Relaxed surfaces of ErNb4Se8 (P63/mmc)

Miller indices refer to the conventional cell with roughly a = 7.0 Å, c = 13.9 Å. A slab's termination, or an adsorbate's site, needn't be the most stable one. Unless it was free, the lattice is the bulk crystal's, which may come from another functional.

A (0001) slab with OH added as an adsorbate (Er4HNb16OSe32, net moment 1.3 μB), relaxed in r2SCAN with the first 27 atoms held:
54
Lattice="7.0103 0 0 0 12.1422 0 0 0 29.3431" pbc="T T F"
Er 0 12.105 6.751
Se 1.817 1.075 8.236
Se 5.193 1.075 8.236
Se 0 4.068 8.219
Se 3.505 10.113 8.157
Se 3.505 4.092 8.271
Se 1.758 7.071 8.278
Se 5.253 7.071 8.278
Se 0 9.998 8.252
Nb 1.717 3.107 9.913
Nb 5.293 3.107 9.913
Nb 0 6.014 9.913
Nb 3.505 6.084 9.923
Nb 1.875 9.121 9.897
Nb 5.135 9.121 9.897
Nb 3.505 12.048 9.894
Nb 0 12.138 9.89
Se 1.788 1.032 11.526
Se 5.223 1.032 11.526
Se 0 10.064 11.51
Se 3.505 4.027 11.586
Se 0 4.051 11.608
Se 1.723 7.109 11.572
Se 5.287 7.109 11.572
Se 3.505 10.133 11.624
Er 0 12.12 13.382
Er 3.505 6.093 13.462
Se 3.506 2.018 15.221
Se 0.002 8.091 15.219
Se 0.002 2.04 15.273
Se 1.716 5.041 15.317
Se 5.298 5.041 15.316
Se 3.507 8.149 15.33
Se 1.781 11.105 15.279
Se 5.231 11.105 15.279
Nb 3.506 0.077 16.933
Nb 1.819 2.962 16.933
Nb 5.195 2.961 16.931
Nb 3.507 6.072 16.941
Nb 0.003 6.185 16.95
Nb 1.636 9.08 16.949
Nb 5.377 9.079 16.95
Nb 0.002 12.127 16.93
Se 0.002 2.001 18.56
Se 3.507 2.004 18.64
Se 1.719 5.028 18.592
Se 5.297 5.026 18.59
Se 3.506 8.161 18.586
Se 1.757 11.134 18.563
Se 5.256 11.134 18.563
Se 0.002 8.106 18.685
Er 3.511 6.092 20.358
O 3.488 6.095 22.335
H 3.485 6.1 23.29

A (0001) slab with OH added as an adsorbate (Er4HNb16OSe32, net moment 1.5 μB), relaxed in r2SCAN with the first 27 atoms held:
54
Lattice="7.0103 0 0 0 12.1422 0 0 0 29.3431" pbc="T T F"
Er 0 12.105 6.751
Se 1.817 1.075 8.236
Se 5.193 1.075 8.236
Se 0 4.068 8.219
Se 3.505 10.113 8.157
Se 3.505 4.092 8.271
Se 1.758 7.071 8.278
Se 5.253 7.071 8.278
Se 0 9.998 8.252
Nb 1.717 3.107 9.913
Nb 5.293 3.107 9.913
Nb 0 6.014 9.913
Nb 3.505 6.084 9.923
Nb 1.875 9.121 9.897
Nb 5.135 9.121 9.897
Nb 3.505 12.048 9.894
Nb 0 12.138 9.89
Se 1.788 1.032 11.526
Se 5.223 1.032 11.526
Se 0 10.064 11.51
Se 3.505 4.027 11.586
Se 0 4.051 11.608
Se 1.723 7.109 11.572
Se 5.287 7.109 11.572
Se 3.505 10.133 11.624
Er 0 12.12 13.382
Er 3.505 6.093 13.462
Se 0 8.136 15.236
Se 0 2.083 15.291
Se 3.505 2.055 15.293
Se 1.726 5.061 15.33
Se 5.285 5.061 15.33
Se 3.505 8.158 15.286
Se 1.774 11.138 15.298
Se 5.236 11.138 15.298
Nb 3.505 0.065 16.943
Nb 0 6.209 16.934
Nb 0 0.055 16.954
Nb 1.776 3.011 16.974
Nb 5.234 3.011 16.974
Nb 3.505 6.134 16.962
Nb 1.715 9.075 16.954
Nb 5.296 9.075 16.954
Se 0 2.031 18.623
Se 1.68 5.139 18.593
Se 5.331 5.139 18.593
Se 3.505 8.142 18.607
Se 0 8.155 18.642
Se 1.747 11.13 18.57
Se 5.263 11.13 18.57
Se 3.505 1.942 18.673
Er 3.505 4.113 20.242
O 3.505 4.179 22.211
H 3.505 4.235 23.163
